Relaxed point defects in Nb3N2 (Immm)

Each is one defect in a periodic cell, named by the atoms that it adds and removes. Nearby atoms may have rearranged, and its site needn't be the most stable one. Unless it was free, the lattice is the bulk crystal's, which may come from another functional.

One N vacancy (N23Nb36), relaxed in r2SCAN:
59
Lattice="4.5737 -4.6097 -6.5996 4.5737 -4.6097 6.5996 -3.0491 -9.2194 0" pbc="T T T"
Nb 1.525 -13.82 -4.411
N 3.053 -12.292 -4.404
Nb 1.521 -10.739 -4.398
Nb 4.539 -10.706 -4.409
Nb 1.54 -7.769 -4.409
Nb 4.551 -7.741 -4.388
N 3.04 -6.159 -4.405
N 6.083 -6.156 -4.403
Nb 3.086 -15.307 -2.198
Nb 3.073 -12.331 -2.207
N 1.527 -10.799 -2.216
N 4.597 -10.789 -2.201
Nb 0.016 -9.227 -2.2
Nb 3.047 -9.227 -2.206
Nb 6.085 -9.224 -2.194
N 1.515 -7.66 -2.201
N 4.587 -7.657 -2.195
N 7.617 -7.678 -2.201
Nb 3.053 -6.095 -2.201
Nb 3.029 -3.115 -2.198
Nb 4.564 -16.842 0
Nb 4.591 -13.825 0
Nb 7.618 -13.813 0
N -0.004 -12.281 0
N 3.06 -12.3 0
N 6.113 -12.239 0
Nb -1.51 -10.702 0
Nb 1.524 -10.728 0
Nb 4.561 -10.717 0
Nb 7.64 -10.679 0
Nb 1.58 -7.77 0
Nb 4.521 -7.761 0
Nb -1.524 -7.618 0
N 0.045 -6.182 0
N 3.044 -6.151 0
N 6.054 -6.171 0
Nb 1.505 -4.612 0
Nb 4.579 -4.619 0
N -0.014 -3.042 0
Nb 3.086 -15.307 2.198
Nb 3.073 -12.331 2.207
N 1.527 -10.799 2.216
N 4.597 -10.789 2.201
Nb 0.016 -9.227 2.2
Nb 3.047 -9.227 2.206
Nb 6.085 -9.224 2.194
N 1.515 -7.66 2.201
N 4.587 -7.657 2.195
N 7.617 -7.678 2.201
Nb 3.053 -6.095 2.201
Nb 3.029 -3.115 2.198
Nb 1.525 -13.82 4.411
N 3.053 -12.292 4.404
Nb 1.521 -10.739 4.398
Nb 4.539 -10.706 4.409
Nb 1.54 -7.769 4.409
Nb 4.551 -7.741 4.388
N 3.04 -6.159 4.405
N 6.083 -6.156 4.403
